Relaxed structures from a DFT study of an O vacancy near the interface of SiO2 on the polar faces of 4H-SiC

They can include metastable forms and reference structures, such as a clean host or a free molecule. Learned potentials proposed many of the starting structures, and made any amorphous part.

A periodic cell (C182H16O125Si240), relaxed in HSE06:
563
Lattice="10.6704 11.089 0 -11.524 11.089 0 -0.8096 0.6209 25.9901" pbc="T T T"
C 4.064 4.629 0.51
C 3.633 15.719 0.511
C 3.17 7.622 0.637
C -6.576 12.715 0.648
C 2.739 18.709 0.633
C 0.973 5.299 0.732
C -4.942 6.86 0.712
C 6.157 6.861 0.714
C -2.822 9.029 0.712
C 8.276 9.031 0.714
C -3.557 12.131 0.748
C 7.539 12.136 0.743
C 4.509 12.719 0.66
C 0.543 16.386 0.735
C 1.893 2.379 0.769
C -1.079 3.051 0.801
C -1.91 6.067 0.813
C 0.185 8.288 0.816
C -5.789 9.812 0.791
C 5.307 9.816 0.793
C -8.774 10.561 0.767
C 2.319 10.559 0.774
C -0.671 11.2 0.782
C 10.428 11.203 0.778
C 1.461 13.468 0.776
C -1.508 14.139 0.807
C -4.488 14.977 0.792
C 6.607 14.978 0.79
C -2.338 17.155 0.817
C -0.242 19.378 0.815
Si 2.755 5.849 1.179
Si -7.888 13.98 1.236
Si 3.202 13.984 1.244
Si 2.325 16.937 1.179
Si -6.222 8.083 1.339
Si 4.877 8.085 1.342
Si -4.061 10.324 1.283
Si 7.036 10.326 1.281
Si -5.786 16.216 1.303
Si 5.309 16.216 1.302
Si 0.611 3.578 1.395
Si -2.358 4.319 1.399
Si -0.224 6.583 1.446
Si -3.243 7.319 1.356
Si 1.897 8.817 1.355
Si -1.114 9.498 1.389
Si -7.057 11.041 1.369
Si 4.036 11.041 1.374
Si -10.06 11.75 1.39
Si 1.034 11.749 1.395
Si -4.922 13.262 1.364
Si 6.171 13.263 1.363
Si 0.181 14.666 1.4
Si -2.785 15.408 1.404
Si -0.651 17.673 1.447
Si -3.668 18.41 1.359
Si 1.47 19.907 1.351
Si -1.54 20.589 1.387
Si -1.889 12.452 1.514
Si 9.209 12.454 1.508
C 2.753 5.841 3.13
C 2.324 16.931 3.131
C -3.221 7.318 3.239
C -6.22 8.071 3.222
C 4.878 8.072 3.224
C 1.906 8.804 3.241
C -4.063 10.312 3.2
C 7.035 10.313 3.199
C -7.06 11.036 3.247
C -4.928 13.24 3.248
C 6.168 13.24 3.246
C -7.9 13.985 3.165
C 3.194 13.986 3.17
C -5.796 16.2 3.203
C 5.3 16.2 3.201
C -3.648 18.408 3.241
C 1.48 19.894 3.238
C 0.622 3.608 3.271
C -2.36 4.357 3.27
C -0.22 6.571 3.297
C -1.098 9.52 3.268
C 4.035 11.036 3.251
C -10.053 11.757 3.268
C 1.042 11.756 3.272
C -1.921 12.476 3.346
C 9.177 12.477 3.341
C 0.193 14.697 3.275
C -2.788 15.446 3.274
C -0.648 17.661 3.298
C -1.523 20.611 3.267
Si 2.344 4.124 3.825
Si 4.448 6.341 3.829
Si -4.506 8.571 3.839
Si 6.592 8.572 3.84
Si -6.214 14.476 3.849
Si 4.882 14.476 3.848
Si 1.915 15.214 3.828
Si 4.021 17.43 3.827
Si 0.212 1.895 3.927
Si -0.651 4.843 3.897
Si -3.66 5.594 3.858
Si 1.499 7.071 3.856
Si -1.516 7.803 3.893
Si -7.49 9.308 3.869
Si 3.607 9.307 3.871
Si 0.619 10.025 3.887
Si -2.372 10.749 3.907
Si 8.726 10.751 3.905
Si -5.353 11.518 3.868
Si 5.745 11.518 3.867
Si -8.337 12.268 3.861
Si 2.758 12.268 3.863
Si -0.216 12.984 3.93
Si -3.226 13.722 3.899
Si 7.872 13.722 3.895
Si -1.079 15.933 3.9
Si -4.087 16.684 3.861
Si 1.071 18.161 3.856
Si -1.943 18.894 3.894
Si 0.193 21.115 3.885
C 2.344 4.126 5.736
C -3.657 5.597 5.748
C 4.453 6.345 5.731
C -4.509 8.567 5.737
C 6.589 8.567 5.738
C -6.212 14.471 5.749
C 4.885 14.471 5.747
C 1.916 15.216 5.737
C 4.025 17.434 5.73
C 1.066 18.164 5.75
C 0.201 1.898 5.799
C -0.654 4.85 5.774
C 1.494 7.073 5.75
C -1.514 7.808 5.774
C -7.491 9.306 5.762
C 3.606 9.305 5.763
C 0.62 10.03 5.779
C -2.375 10.755 5.785
C 8.723 10.756 5.783
C -5.355 11.507 5.759
C 5.742 11.507 5.757
C -8.34 12.264 5.763
C 2.756 12.263 5.764
C -0.227 12.987 5.802
C -3.229 13.722 5.777
C 7.869 13.722 5.774
C -1.083 15.94 5.776
C -4.084 16.686 5.751
C -1.941 18.898 5.775
C 0.194 21.12 5.778
Si 0.641 3.63 6.383
Si -2.37 4.362 6.374
Si 2.763 5.845 6.385
Si -0.216 6.579 6.372
Si -3.234 7.329 6.363
Si -6.214 8.069 6.371
Si 4.884 8.068 6.373
Si 1.907 8.798 6.391
Si -1.088 9.532 6.402
Si -4.084 10.279 6.399
Si 7.014 10.279 6.398
Si -7.061 11.028 6.394
Si 4.036 11.027 6.392
Si -10.042 11.759 6.406
Si 1.054 11.758 6.406
Si -1.947 12.485 6.39
Si 9.152 12.486 6.388
Si -4.94 13.228 6.382
Si 6.158 13.228 6.379
Si -7.912 13.983 6.39
Si 3.185 13.983 6.389
Si 0.213 14.719 6.384
Si -2.798 15.452 6.377
Si -5.796 16.202 6.364
Si 5.301 16.202 6.361
Si 2.335 16.934 6.384
Si -0.643 17.669 6.373
Si -3.661 18.418 6.365
Si 1.48 19.889 6.391
Si -1.514 20.622 6.401
C -0.212 6.585 8.247
C -3.238 7.336 8.237
C -5.8 16.205 8.247
C 5.297 16.204 8.242
C -0.64 17.674 8.248
C -3.665 18.425 8.24
C 0.645 3.632 8.259
C -2.367 4.361 8.251
C 2.758 5.845 8.282
C -6.213 8.068 8.265
C 4.885 8.068 8.266
C -9.191 8.801 8.28
C 1.906 8.8 8.28
C -1.088 9.538 8.284
C -4.086 10.284 8.289
C 7.013 10.284 8.288
C -7.065 11.026 8.29
C 4.033 11.024 8.287
C -10.045 11.763 8.294
C 1.051 11.762 8.294
C -1.95 12.483 8.261
C 9.149 12.484 8.258
C -4.946 13.219 8.264
C 6.153 13.219 8.26
C -7.912 13.978 8.289
C 3.185 13.978 8.285
C 0.216 14.72 8.26
C -2.796 15.449 8.254
C 2.331 16.934 8.28
C -1.514 20.628 8.284
Si -1.935 6.119 8.824
Si -4.536 14.951 8.84
Si 6.564 14.951 8.834
Si -2.363 17.208 8.826
Si -1.056 3.11 8.851
Si 1.052 5.349 8.912
Si -4.935 6.835 8.887
Si -7.91 7.569 8.916
Si 3.189 7.57 8.917
Si 0.198 8.304 8.902
Si -2.804 9.049 8.902
Si -5.791 9.788 8.923
Si 5.307 9.787 8.922
Si -8.767 10.527 8.917
Si 2.331 10.526 8.915
Si -11.762 11.27 8.909
Si -0.667 11.27 8.908
Si -3.653 12.012 8.92
Si 7.447 12.011 8.916
Si -6.644 12.745 8.945
Si 4.454 12.744 8.939
Si -9.615 13.494 8.928
Si 1.481 13.493 8.924
Si -1.486 14.198 8.852
Si -7.492 15.701 8.921
Si 3.605 15.701 8.916
Si 0.625 16.438 8.912
Si -5.363 17.925 8.893
Si -0.23 19.393 8.901
Si -3.229 20.139 8.903
C -1.044 3.098 10.711
C -1.936 6.126 10.67
C -1.475 14.186 10.711
C -4.546 14.943 10.69
C 6.555 14.942 10.682
C -2.365 17.213 10.672
C 1.05 5.347 10.82
C -4.935 6.834 10.782
C -7.907 7.571 10.819
C 3.192 7.573 10.82
C 0.193 8.299 10.791
C -2.808 9.049 10.793
C -5.793 9.789 10.826
C 5.307 9.789 10.824
C -8.773 10.529 10.804
C 2.325 10.528 10.801
C -11.767 11.279 10.798
C -0.673 11.278 10.797
C -3.651 12.019 10.831
C 7.45 12.017 10.823
C -9.619 13.504 10.834
C 1.478 13.502 10.828
C -7.489 15.703 10.827
C 3.609 15.702 10.82
C 0.622 16.433 10.819
C -5.364 17.926 10.791
C -0.235 19.387 10.789
C -3.231 20.138 10.795
C -6.65 12.746 10.875
C 4.45 12.743 10.865
Si -2.367 4.359 11.09
Si -2.796 15.447 11.094
Si -5.329 5.097 11.385
Si -0.26 6.566 11.396
Si -3.219 7.303 11.383
Si -9.204 8.803 11.417
Si 1.898 8.803 11.417
Si -1.09 9.546 11.388
Si -4.082 10.285 11.439
Si 7.018 10.285 11.437
Si -10.055 11.77 11.41
Si 1.041 11.768 11.402
Si 6.176 13.259 11.445
Si -5.758 16.189 11.396
Si -0.687 17.652 11.394
Si -3.646 18.393 11.387
Si -1.513 20.636 11.392
Si -1.512 1.431 11.453
Si 0.603 3.628 11.464
Si 2.763 5.849 11.453
Si -6.2 8.064 11.462
Si 4.894 8.071 11.472
Si -7.08 11.003 11.483
Si 4.018 11.001 11.477
Si -1.941 12.519 11.457
Si -4.925 13.262 11.459
Si -7.93 13.998 11.509
Si 3.171 13.995 11.495
Si 0.173 14.712 11.458
Si 2.335 16.936 11.452
C -2.361 4.343 12.812
C -2.791 15.43 12.817
C -5.284 5.084 13.263
C -0.288 6.536 13.295
C -3.202 7.272 13.276
C -9.224 8.8 13.29
C 1.878 8.8 13.29
C -1.091 9.559 13.254
C -4.085 10.285 13.326
C 7.017 10.286 13.325
C -10.053 11.772 13.266
C 1.044 11.767 13.258
C -5.715 16.181 13.277
C -0.716 17.621 13.292
C -3.629 18.363 13.279
C -1.511 20.651 13.258
C -1.517 1.458 13.428
C 0.561 3.636 13.424
C 2.782 5.871 13.353
C -6.184 8.058 13.402
C 4.908 8.075 13.421
C -7.085 10.986 13.404
C 4.014 10.986 13.396
C -1.946 12.544 13.436
C -4.915 13.279 13.396
C 6.191 13.273 13.372
C 0.131 14.713 13.413
C 2.353 16.951 13.355
C -7.956 14.023 13.475
C 3.149 14.016 13.454
Si -0.911 4.799 13.845
Si -3.465 5.44 13.786
Si -1.508 7.816 13.836
Si -1.336 15.884 13.843
Si -3.891 16.531 13.792
Si -1.931 18.906 13.835
Si -2.747 2.886 13.869
Si -6.546 6.3 13.919
Si 4.548 6.318 13.924
Si 1.419 7.079 13.89
Si -10.484 10.05 13.88
Si 0.608 10.041 13.859
Si -2.375 10.776 13.927
Si 8.726 10.779 13.924
Si 2.732 12.241 13.946
Si -3.175 13.976 13.878
Si 0.989 18.164 13.891
Si 0.221 1.879 13.997
Si -4.44 8.529 13.953
Si 6.661 8.533 13.961
Si -7.547 9.219 14.032
Si -5.362 11.524 13.967
Si 5.737 11.526 13.952
Si -8.371 12.243 13.967
Si -0.204 12.957 13.998
Si -6.194 14.519 13.976
Si 4.916 14.506 13.952
Si 1.813 15.289 14.037
Si 2.237 4.225 14.064
Si 3.539 9.234 14.069
C -2.387 4.412 15.129
C -2.809 15.503 15.133
H 1.273 7.155 15.337
H 0.829 18.234 15.338
O -6.304 6.158 15.547
O -1.563 7.942 15.466
O -10.434 10.214 15.524
O 0.66 10.184 15.502
O -1.98 19.033 15.463
O 4.778 6.211 15.553
O -4.114 8.557 15.582
O 6.999 8.563 15.589
O -7.775 8.942 15.649
O -2.368 10.506 15.556
O 8.737 10.515 15.554
O -5.471 11.531 15.582
O 5.621 11.552 15.564
O -8.58 12.116 15.597
O 2.529 12.109 15.573
O 5.072 14.713 15.584
O -6.083 14.75 15.609
O 0.422 1.659 15.657
O 1.981 4.591 15.674
O 3.281 9.008 15.704
O 0.013 12.715 15.66
O 1.554 15.579 15.651
Si -2.619 8.995 16.116
Si -3.026 20.093 16.118
H -2.407 4.451 16.213
Si -10.004 11.629 16.221
Si 1.12 11.589 16.195
H -2.826 15.545 16.218
Si 4.746 15.996 16.514
Si -6.378 16.053 16.526
H -0.713 1.742 17.09
Si 2.349 5.261 17.122
Si -8.021 8.248 17.109
Si -5.302 11.836 17.144
Si 5.793 11.827 17.128
H -1.118 12.82 17.064
Si 1.96 16.23 17.087
O 2.013 17.843 17.081
O 2.317 6.892 17.191
Si 2.912 8.43 17.221
O -4.067 12.858 17.309
O 7.009 12.866 17.313
O 3.436 15.658 17.395
O -7.688 15.806 17.435
O -5.264 16.372 17.644
O -4.844 5.25 17.657
O -2.361 8.923 17.682
O -6.632 12.546 17.748
O -2.733 20.021 17.679
O -6.561 8.188 17.787
O 6.103 10.38 17.795
O 1.314 11.314 17.77
O -9.891 11.48 17.821
O 4.456 12.494 17.764
O -1.099 1.515 17.945
O -5.022 10.404 17.857
O -1.496 12.612 17.928
O 4.361 8.339 17.953
O -9.014 9.094 18.066
O 1.47 4.65 18.337
O 1.062 15.692 18.319
Si -2.904 13.228 18.367
Si 8.166 13.225 18.38
O -2.387 3.755 18.509
O -2.796 14.849 18.499
Si -5.526 9.075 18.637
Si 5.612 9.085 18.633
O -2.192 6.447 18.691
O -2.548 17.54 18.705
Si 1.63 10.025 18.755
Si -2.721 7.962 18.925
Si -9.639 10.306 18.938
Si -3.133 19.041 18.895
O -4.752 19.079 18.891
O -4.327 8.082 19.066
Si -6.997 13.317 19.128
Si 4.083 13.27 19.14
Si -5.247 4.996 19.247
O -8.559 13.717 19.207
O 2.524 13.679 19.218
Si -5.654 16.137 19.239
O 5.021 14.534 19.407
O -6.074 14.589 19.396
Si -2.428 5.047 19.483
O 0.218 9.76 19.542
Si -2.825 16.136 19.481
Si 1.866 3.727 19.624
Si 1.441 14.793 19.627
O -0.381 21.073 19.643
H -6.683 17.047 19.732
H 4.379 16.988 19.722
O -3.338 12.53 19.76
O 7.721 12.525 19.77
O -6.261 9.58 19.966
O 2.68 10.346 19.991
O -3.904 5.184 20.131
O 5.181 9.631 20.077
O -4.303 16.303 20.114
O 0.515 3.013 20.159
O -2.007 8.544 20.235
O -8.616 10.656 20.168
O 0.09 14.087 20.164
O -2.532 19.669 20.243
O 4.419 12.239 20.323
O -6.619 12.278 20.296
O -1.336 4.838 20.648
Si -0.903 9.616 20.715
Si 4.131 10.694 20.66
Si -7.063 10.777 20.666
O -1.76 15.9 20.664
Si -1.465 20.746 20.797
O 2.439 4.629 20.872
O 2.006 15.719 20.862
O -1.722 10.952 21.149
Si -2.787 12.182 21.231
Si -0.526 3.582 21.276
O 9.227 10.951 21.299
Si 8.229 12.229 21.269
Si -0.94 14.65 21.29
O -1.56 2.433 21.713
O -1.951 13.483 21.731
O 1.07 6.665 21.762
O 0.625 17.755 21.758
O -0.188 8.992 22.031
O -0.691 20.064 22.047
Si 1.659 5.21 22.174
O -6.566 10.677 22.206
O 4.496 10.653 22.241
O -4.104 11.913 22.171
O 6.904 12.008 22.195
Si 1.231 16.305 22.167
O 0.409 4.189 22.474
O -0.005 15.27 22.48
Si 0.22 7.619 22.753
Si -0.233 18.699 22.754
Si -5.438 11.508 23.039
Si 5.612 11.508 23.066
O -1.107 6.793 23.221
O -1.548 17.857 23.221
O 2.535 5.454 23.513
O 2.112 16.559 23.501
O 4.791 12.641 23.844
O -6.256 12.666 23.798
O 1.167 7.909 24.039
O 0.723 18.999 24.032
O -2.261 4.466 24.128
O -2.694 15.543 24.131
O -7.365 14.784 24.246
O 3.711 14.783 24.247
O -1.344 2.034 24.334
O -6.023 5.994 24.323
O -7.165 8.182 24.284
O -4.422 8.245 24.305
O 3.943 8.195 24.288
O -8.724 10.108 24.344
O -4.93 10.648 24.298
O 6.174 10.65 24.302
O -11.088 11.272 24.349
O -1.764 13.12 24.345
O -6.451 17.089 24.322
O -4.841 19.335 24.307
O 2.377 10.118 24.354
O -2.384 10.378 24.356
O 0 11.249 24.355
O -8.855 12.658 24.369
O 2.199 12.675 24.389
O -2.804 21.467 24.361
Si -1.497 5.881 24.489
Si -1.932 16.956 24.496
Si -7.835 16.251 24.616
Si 3.256 16.255 24.613
Si -7.4 13.28 24.743
Si -5.782 7.514 24.836
Si 5.321 7.518 24.838
Si -8.662 8.555 24.772
Si 2.445 8.564 24.778
Si -3.781 9.672 24.849
Si 3.657 13.286 24.765
Si 7.322 9.675 24.85
Si -9.586 11.327 24.914
Si 1.499 11.324 24.924
Si -1.464 11.628 24.911
Si 9.638 11.635 24.905
Si -2.299 3.125 25.068
Si -2.725 14.207 25.075
O -0.093 5.666 25.312
O -0.524 16.75 25.315
O -2.532 6.77 25.372
O -4.074 13.229 25.363
O 7.02 13.237 25.358
O -2.966 17.848 25.376
H 0.998 3.008 25.665
H -0.645 8.864 25.712
H -6.627 10.444 25.688
H 4.466 10.448 25.691
H 0.567 14.097 25.672
H -5.267 15.585 25.688
H 5.826 15.585 25.686
H -1.073 19.953 25.711
